Relaxed structures: R3m GeTe(11-20) on I4/mmm Bi2O2Se(103)

4 cells of GeTe(11-20) on 3 of Bi2O2Se(103), with [4-40-1] along [3-3-1]; the film is strained by −0.2% and −4.9% in the plane and +1.0% along its normal. The learned potential PET-MAD placed the film on the substrate, for up to three pairs of terminations. DFT then relaxed up to 6 Å on each side of the interface, with the rest of the substrate held and the rest of the film rigid, and the same atoms of each slab alone.

The strained slab of R3m GeTe(11-20) alone (44 Ge and 44 Te atoms), relaxed in r2SCAN+rVV10:
88
Lattice="-5.8267 -8.4443 0 5.8267 -8.4443 0 0 0 34.56" pbc="T T F"
Te -2.866 -11.447 6.706
Te 2.96 -11.448 6.706
Te -2.865 -7.226 6.706
Te 2.961 -7.225 6.707
Ge 0.274 -15.658 7.05
Ge 0.272 -11.436 7.049
Ge 0.273 -7.214 7.05
Ge 0.273 -2.991 7.05
Ge -2.764 -9.407 8.588
Ge 3.063 -9.407 8.588
Ge -2.764 -5.185 8.588
Ge 3.063 -5.184 8.588
Te 0.072 -13.524 8.86
Te 0.071 -9.302 8.86
Te 0.072 -5.079 8.861
Te 0.071 -0.857 8.861
Te -2.825 -11.475 10.978
Te 3.002 -11.476 10.978
Te -2.824 -7.253 10.978
Te 3.003 -7.253 10.978
Ge 0.309 -15.824 11.129
Ge 0.308 -11.602 11.129
Ge 0.309 -7.38 11.128
Ge 0.309 -3.157 11.129
Te 0.087 -13.59 13.063
Ge -2.707 -9.611 13.06
Ge 3.12 -9.611 13.06
Te 0.087 -9.368 13.063
Ge -2.707 -5.388 13.06
Ge 3.12 -5.388 13.06
Te 0.087 -5.145 13.063
Te 0.087 -0.923 13.063
Ge 0.206 -15.944 15.17
Ge 0.206 -11.722 15.17
Te -2.827 -11.479 15.173
Te 3 -11.479 15.173
Ge 0.206 -7.499 15.17
Te -2.827 -7.256 15.173
Te 3 -7.256 15.173
Ge 0.206 -3.277 15.17
Te 0.087 -13.59 17.283
Ge -2.707 -9.611 17.28
Ge 3.12 -9.611 17.28
Te 0.087 -9.368 17.283
Ge -2.707 -5.388 17.28
Ge 3.12 -5.388 17.28
Te 0.087 -5.145 17.283
Te 0.087 -0.923 17.283
Ge 0.206 -15.944 19.39
Ge 0.206 -11.722 19.39
Te -2.827 -11.479 19.393
Te 3 -11.479 19.393
Ge 0.206 -7.499 19.39
Te -2.827 -7.256 19.393
Te 3 -7.256 19.393
Ge 0.206 -3.277 19.39
Te 0.087 -13.59 21.503
Ge -2.707 -9.611 21.5
Ge 3.12 -9.611 21.5
Te 0.087 -9.368 21.503
Ge -2.707 -5.388 21.5
Ge 3.12 -5.388 21.5
Te 0.087 -5.145 21.503
Te 0.087 -0.923 21.503
Ge 0.28 -15.832 23.46
Ge 0.28 -11.61 23.46
Ge 0.28 -7.388 23.46
Ge 0.28 -3.166 23.46
Te -2.828 -11.482 23.578
Te 2.998 -11.482 23.578
Te -2.828 -7.26 23.578
Te 2.998 -7.26 23.578
Te 0.071 -13.555 25.683
Te 0.071 -9.333 25.683
Te 0.071 -5.11 25.683
Te 0.071 -0.888 25.683
Ge -2.756 -9.428 25.958
Ge 3.071 -9.428 25.958
Ge -2.756 -5.206 25.958
Ge 3.071 -5.206 25.958
Ge 0.266 -15.7 27.518
Ge 0.266 -11.478 27.518
Ge 0.266 -7.256 27.518
Ge 0.266 -3.034 27.518
Te -2.863 -11.465 27.86
Te 2.964 -11.465 27.86
Te -2.863 -7.243 27.86
Te 2.964 -7.243 27.86
